Relaxed structures from a DFT study of N2H4 adsorbed on Mo(111)

They can include metastable forms and reference structures, such as a clean host or a free molecule. Learned potentials proposed many of the starting structures, and made any amorphous part.

A slab (H4Mo84N2), relaxed in rev-vdW-DF2 with the first 42 atoms held:
90
Lattice="11.7814 0 0 -5.8907 10.203 0 0 0 27.5" pbc="T T F"
Mo 9.257 0.486 6
Mo 1.683 1.943 6
Mo 5.891 3.401 6
Mo -1.683 4.859 6
Mo 2.525 6.316 6
Mo 6.732 7.774 6
Mo -0.841 9.231 6
Mo 6.732 0.972 6.909
Mo -0.841 2.429 6.909
Mo 3.366 3.887 6.909
Mo 7.574 5.344 6.909
Mo 0 6.802 6.909
Mo 4.208 8.26 6.909
Mo -3.366 9.717 6.909
Mo 0 0 7.818
Mo 4.208 1.458 7.818
Mo 8.415 2.915 7.818
Mo 0.842 4.373 7.818
Mo 5.049 5.83 7.818
Mo -2.525 7.288 7.818
Mo 1.683 8.745 7.818
Mo 9.257 0.486 8.727
Mo 1.683 1.943 8.727
Mo 5.891 3.401 8.727
Mo -1.683 4.859 8.727
Mo 2.525 6.316 8.727
Mo 6.732 7.774 8.727
Mo -0.841 9.231 8.727
Mo 6.732 0.972 9.636
Mo -0.841 2.429 9.636
Mo 3.366 3.887 9.636
Mo 7.574 5.344 9.636
Mo 0 6.802 9.636
Mo 4.208 8.26 9.636
Mo -3.366 9.717 9.636
Mo 0 0 10.545
Mo 4.208 1.458 10.545
Mo 8.415 2.915 10.545
Mo 0.842 4.373 10.545
Mo 5.049 5.83 10.545
Mo -2.525 7.288 10.545
Mo 1.683 8.745 10.545
Mo 9.259 0.481 11.465
Mo 1.682 1.942 11.465
Mo 5.897 3.402 11.457
Mo -1.686 4.862 11.464
Mo 2.524 6.319 11.467
Mo 6.738 7.777 11.467
Mo -0.841 9.23 11.467
Mo 6.731 0.964 12.393
Mo -0.843 2.423 12.397
Mo 3.365 3.881 12.385
Mo 7.575 5.346 12.394
Mo -0.005 6.803 12.406
Mo 4.208 8.25 12.405
Mo -3.364 9.715 12.408
Mo 4.207 1.458 13.275
Mo 8.419 2.912 13.283
Mo 0.827 4.376 13.279
Mo 5.048 5.83 13.273
Mo -2.534 7.294 13.297
Mo 1.68 8.749 13.297
Mo 5.888 10.188 13.295
Mo 5.889 3.394 14.227
Mo 9.254 0.48 14.298
Mo 1.673 1.921 14.279
Mo -1.698 4.868 14.302
Mo 2.519 6.324 14.289
Mo 6.707 7.751 14.303
Mo -0.864 9.255 14.305
Mo 6.722 0.984 15.027
Mo -0.834 2.419 15.014
Mo 3.328 3.886 14.971
Mo 7.547 5.332 15.036
Mo -0.004 6.808 15.026
Mo 4.207 8.23 15.042
Mo -3.363 9.729 15.04
Mo 8.43 2.904 15.728
Mo 0.82 4.364 15.728
Mo -2.544 7.29 15.744
Mo 1.668 8.75 15.744
Mo 5.878 10.184 15.746
Mo 4.215 1.54 15.802
Mo 5.053 5.774 15.791
H 5.933 2.961 17.228
N 4.959 2.969 17.598
N 4.582 4.383 17.695
H 3.554 4.414 17.782
H 4.954 2.542 18.536
H 4.997 4.793 18.546

A slab (H4Mo84N2), relaxed in rev-vdW-DF2 with the first 42 atoms held:
90
Lattice="11.7814 0 0 -5.8907 10.203 0 0 0 27.5" pbc="T T F"
Mo 9.257 0.486 6
Mo 1.683 1.943 6
Mo 5.891 3.401 6
Mo -1.683 4.859 6
Mo 2.525 6.316 6
Mo 6.732 7.774 6
Mo -0.841 9.231 6
Mo 6.732 0.972 6.909
Mo -0.841 2.429 6.909
Mo 3.366 3.887 6.909
Mo 7.574 5.344 6.909
Mo 0 6.802 6.909
Mo 4.208 8.26 6.909
Mo -3.366 9.717 6.909
Mo 0 0 7.818
Mo 4.208 1.458 7.818
Mo 8.415 2.915 7.818
Mo 0.842 4.373 7.818
Mo 5.049 5.83 7.818
Mo -2.525 7.288 7.818
Mo 1.683 8.745 7.818
Mo 9.257 0.486 8.727
Mo 1.683 1.943 8.727
Mo 5.891 3.401 8.727
Mo -1.683 4.859 8.727
Mo 2.525 6.316 8.727
Mo 6.732 7.774 8.727
Mo -0.841 9.231 8.727
Mo 6.732 0.972 9.636
Mo -0.841 2.429 9.636
Mo 3.366 3.887 9.636
Mo 7.574 5.344 9.636
Mo 0 6.802 9.636
Mo 4.208 8.26 9.636
Mo -3.366 9.717 9.636
Mo 0 0 10.545
Mo 4.208 1.458 10.545
Mo 8.415 2.915 10.545
Mo 0.842 4.373 10.545
Mo 5.049 5.83 10.545
Mo -2.525 7.288 10.545
Mo 1.683 8.745 10.545
Mo 9.252 0.487 11.462
Mo 1.688 1.947 11.463
Mo 5.891 3.401 11.466
Mo -1.683 4.859 11.467
Mo 2.525 6.317 11.466
Mo 6.736 7.768 11.461
Mo -0.841 9.233 11.466
Mo 6.731 0.967 12.405
Mo -0.842 2.421 12.401
Mo 3.366 3.882 12.403
Mo 7.572 5.338 12.401
Mo -0.001 6.797 12.403
Mo 4.209 8.257 12.395
Mo -3.368 9.712 12.394
Mo 5.889 10.197 13.236
Mo 4.202 1.452 13.29
Mo 8.414 2.913 13.288
Mo 0.835 4.367 13.287
Mo 5.043 5.832 13.287
Mo -2.528 7.291 13.287
Mo 1.684 8.743 13.289
Mo 9.264 0.483 14.29
Mo 1.668 1.922 14.293
Mo 5.885 3.396 14.303
Mo -1.691 4.86 14.301
Mo 2.516 6.31 14.303
Mo 6.726 7.786 14.296
Mo -0.839 9.231 14.305
Mo 6.739 0.967 15.029
Mo -0.843 2.414 15.025
Mo 3.352 3.876 15.02
Mo 7.563 5.349 15.019
Mo -0.007 6.797 15.023
Mo 4.216 8.267 15.027
Mo -3.387 9.714 15.029
Mo 4.201 1.454 15.739
Mo 8.409 2.922 15.735
Mo 0.826 4.363 15.736
Mo 5.036 5.83 15.735
Mo -2.531 7.288 15.738
Mo 1.681 8.733 15.738
Mo 5.907 10.172 15.804
N 11.071 0.301 17.9
H 10.055 0.457 17.881
H 4.94 8.552 18.241
H -0.31 1.105 18.397
H 6.423 9.1 18.619
N 5.423 9.316 18.741

A slab (H4Mo84N2), relaxed in rev-vdW-DF2 with the first 42 atoms held:
90
Lattice="11.7814 0 0 -5.8907 10.203 0 0 0 27.5" pbc="T T F"
Mo 9.257 0.486 6
Mo 1.683 1.943 6
Mo 5.891 3.401 6
Mo -1.683 4.859 6
Mo 2.525 6.316 6
Mo 6.732 7.774 6
Mo -0.841 9.231 6
Mo 6.732 0.972 6.909
Mo -0.841 2.429 6.909
Mo 3.366 3.887 6.909
Mo 7.574 5.344 6.909
Mo 0 6.802 6.909
Mo 4.208 8.26 6.909
Mo -3.366 9.717 6.909
Mo 0 0 7.818
Mo 4.208 1.458 7.818
Mo 8.415 2.915 7.818
Mo 0.842 4.373 7.818
Mo 5.049 5.83 7.818
Mo -2.525 7.288 7.818
Mo 1.683 8.745 7.818
Mo 9.257 0.486 8.727
Mo 1.683 1.943 8.727
Mo 5.891 3.401 8.727
Mo -1.683 4.859 8.727
Mo 2.525 6.316 8.727
Mo 6.732 7.774 8.727
Mo -0.841 9.231 8.727
Mo 6.732 0.972 9.636
Mo -0.841 2.429 9.636
Mo 3.366 3.887 9.636
Mo 7.574 5.344 9.636
Mo 0 6.802 9.636
Mo 4.208 8.26 9.636
Mo -3.366 9.717 9.636
Mo 0 0 10.545
Mo 4.208 1.458 10.545
Mo 8.415 2.915 10.545
Mo 0.842 4.373 10.545
Mo 5.049 5.83 10.545
Mo -2.525 7.288 10.545
Mo 1.683 8.745 10.545
Mo 9.259 0.488 11.47
Mo 1.681 1.948 11.465
Mo 5.892 3.401 11.464
Mo -1.681 4.856 11.47
Mo 2.524 6.315 11.467
Mo 6.731 7.774 11.46
Mo -0.841 9.231 11.462
Mo 6.734 0.967 12.395
Mo -0.847 2.426 12.382
Mo 3.363 3.881 12.395
Mo 7.575 5.336 12.392
Mo -0.002 6.796 12.395
Mo 4.208 8.26 12.395
Mo -3.37 9.714 12.386
Mo 11.773 0.011 13.282
Mo 4.201 1.45 13.288
Mo 8.422 2.912 13.301
Mo 0.828 4.362 13.303
Mo 5.04 5.827 13.28
Mo -2.529 7.288 13.285
Mo 1.685 8.742 13.29
Mo 9.28 0.499 14.305
Mo 1.646 1.934 14.283
Mo 5.883 3.394 14.291
Mo -1.685 4.836 14.306
Mo 2.51 6.305 14.295
Mo 6.718 7.772 14.271
Mo -0.845 9.229 14.286
Mo 6.734 0.954 15.018
Mo 3.363 3.868 15.024
Mo 7.562 5.355 15.013
Mo -0.015 6.816 15.023
Mo 4.212 8.256 15.024
Mo -3.373 9.712 15.021
Mo -0.859 2.429 15.121
Mo 4.208 1.452 15.737
Mo 8.3 2.94 15.747
Mo 0.892 4.455 15.744
Mo 5.038 5.823 15.736
Mo -2.541 7.287 15.738
Mo 1.676 8.739 15.741
Mo 5.946 10.07 15.803
H 1.225 1.587 17.413
N -0.678 2.249 17.475
N 0.302 1.191 17.675
H 10.184 1.868 17.747
H -0.485 3.078 18.063
H 0.327 0.862 18.651

A slab (H4Mo84N2), relaxed in rev-vdW-DF2 with the first 42 atoms held:
90
Lattice="11.7814 0 0 -5.8907 10.203 0 0 0 27.5" pbc="T T F"
Mo 9.257 0.486 6
Mo 1.683 1.943 6
Mo 5.891 3.401 6
Mo -1.683 4.859 6
Mo 2.525 6.316 6
Mo 6.732 7.774 6
Mo -0.841 9.231 6
Mo 6.732 0.972 6.909
Mo -0.841 2.429 6.909
Mo 3.366 3.887 6.909
Mo 7.574 5.344 6.909
Mo 0 6.802 6.909
Mo 4.208 8.26 6.909
Mo -3.366 9.717 6.909
Mo 0 0 7.818
Mo 4.208 1.458 7.818
Mo 8.415 2.915 7.818
Mo 0.842 4.373 7.818
Mo 5.049 5.83 7.818
Mo -2.525 7.288 7.818
Mo 1.683 8.745 7.818
Mo 9.257 0.486 8.727
Mo 1.683 1.943 8.727
Mo 5.891 3.401 8.727
Mo -1.683 4.859 8.727
Mo 2.525 6.316 8.727
Mo 6.732 7.774 8.727
Mo -0.841 9.231 8.727
Mo 6.732 0.972 9.636
Mo -0.841 2.429 9.636
Mo 3.366 3.887 9.636
Mo 7.574 5.344 9.636
Mo 0 6.802 9.636
Mo 4.208 8.26 9.636
Mo -3.366 9.717 9.636
Mo 0 0 10.545
Mo 4.208 1.458 10.545
Mo 8.415 2.915 10.545
Mo 0.842 4.373 10.545
Mo 5.049 5.83 10.545
Mo -2.525 7.288 10.545
Mo 1.683 8.745 10.545
Mo 9.257 0.49 11.465
Mo 1.683 1.942 11.462
Mo 5.893 3.405 11.469
Mo -1.686 4.857 11.466
Mo 2.527 6.316 11.463
Mo 6.732 7.771 11.47
Mo -0.841 9.23 11.46
Mo 6.733 0.973 12.391
Mo -0.843 2.426 12.397
Mo 3.365 3.882 12.395
Mo 7.568 5.339 12.382
Mo -0.006 6.798 12.386
Mo 4.209 8.257 12.396
Mo -3.367 9.707 12.393
Mo 0.002 0.001 13.292
Mo 4.199 1.457 13.284
Mo 8.405 2.929 13.302
Mo 0.835 4.375 13.288
Mo 5.055 5.829 13.299
Mo -2.537 7.276 13.282
Mo 1.682 8.744 13.28
Mo 9.255 0.493 14.293
Mo 1.671 1.945 14.288
Mo 5.894 3.418 14.311
Mo -1.717 4.871 14.288
Mo 2.525 6.318 14.29
Mo 6.747 7.748 14.298
Mo -0.853 9.234 14.267
Mo 6.717 0.956 15.013
Mo -0.837 2.44 15.03
Mo 3.35 3.867 15.018
Mo -0.008 6.808 15.016
Mo 4.211 8.27 15.02
Mo -3.364 9.709 15.025
Mo 7.554 5.342 15.122
Mo 11.769 -0.001 15.742
Mo 4.199 1.451 15.738
Mo 8.429 2.81 15.744
Mo 0.841 4.375 15.738
Mo 4.928 5.843 15.744
Mo 1.673 8.743 15.735
Mo -2.422 7.385 15.802
H -2.027 5.359 17.435
N 7.743 5.497 17.476
N -2.724 6.088 17.68
H 7.047 6.217 17.723
H 7.587 4.67 18.076
H -2.583 6.399 18.652

A slab (H4Mo84N2), relaxed in rev-vdW-DF2 with the first 42 atoms held:
90
Lattice="11.7814 0 0 -5.8907 10.203 0 0 0 27.5" pbc="T T F"
Mo 9.257 0.486 6
Mo 1.683 1.943 6
Mo 5.891 3.401 6
Mo -1.683 4.859 6
Mo 2.525 6.316 6
Mo 6.732 7.774 6
Mo -0.841 9.231 6
Mo 6.732 0.972 6.909
Mo -0.841 2.429 6.909
Mo 3.366 3.887 6.909
Mo 7.574 5.344 6.909
Mo 0 6.802 6.909
Mo 4.208 8.26 6.909
Mo -3.366 9.717 6.909
Mo 0 0 7.818
Mo 4.208 1.458 7.818
Mo 8.415 2.915 7.818
Mo 0.842 4.373 7.818
Mo 5.049 5.83 7.818
Mo -2.525 7.288 7.818
Mo 1.683 8.745 7.818
Mo 9.257 0.486 8.727
Mo 1.683 1.943 8.727
Mo 5.891 3.401 8.727
Mo -1.683 4.859 8.727
Mo 2.525 6.316 8.727
Mo 6.732 7.774 8.727
Mo -0.841 9.231 8.727
Mo 6.732 0.972 9.636
Mo -0.841 2.429 9.636
Mo 3.366 3.887 9.636
Mo 7.574 5.344 9.636
Mo 0 6.802 9.636
Mo 4.208 8.26 9.636
Mo -3.366 9.717 9.636
Mo 0 0 10.545
Mo 4.208 1.458 10.545
Mo 8.415 2.915 10.545
Mo 0.842 4.373 10.545
Mo 5.049 5.83 10.545
Mo -2.525 7.288 10.545
Mo 1.683 8.745 10.545
Mo 9.258 0.487 11.466
Mo 1.682 1.944 11.467
Mo 5.891 3.403 11.466
Mo -1.681 4.855 11.463
Mo 2.525 6.316 11.465
Mo 6.728 7.776 11.463
Mo -0.838 9.235 11.462
Mo 6.731 0.967 12.401
Mo -0.844 2.425 12.405
Mo 3.364 3.882 12.402
Mo 7.575 5.343 12.4
Mo -0.006 6.798 12.396
Mo 4.206 8.257 12.403
Mo -3.368 9.712 12.398
Mo -2.529 7.29 13.246
Mo -0.002 0.001 13.29
Mo 4.197 1.455 13.287
Mo 8.408 2.917 13.287
Mo 0.836 4.376 13.288
Mo 5.048 5.831 13.288
Mo 1.678 8.743 13.287
Mo 9.252 0.486 14.303
Mo 1.668 1.95 14.305
Mo 5.878 3.397 14.298
Mo -1.696 4.871 14.291
Mo 2.522 6.317 14.302
Mo 6.744 7.775 14.294
Mo -0.863 9.222 14.29
Mo 6.718 0.96 15.016
Mo -0.854 2.439 15.031
Mo 3.363 3.883 15.022
Mo 7.574 5.35 15.025
Mo -0.019 6.807 15.024
Mo 4.212 8.256 15.021
Mo -3.367 9.7 15.026
Mo 11.769 0 15.741
Mo 4.195 1.453 15.739
Mo 8.392 2.906 15.733
Mo 0.84 4.378 15.735
Mo 5.048 5.826 15.737
Mo 1.671 8.737 15.735
Mo -2.528 7.309 15.807
H -2.162 5.34 17.603
N -2.327 6.328 17.864
H -0.51 7.119 18.1
H -3.218 6.378 18.37
N -1.296 6.881 18.723
H -0.962 6.146 19.358
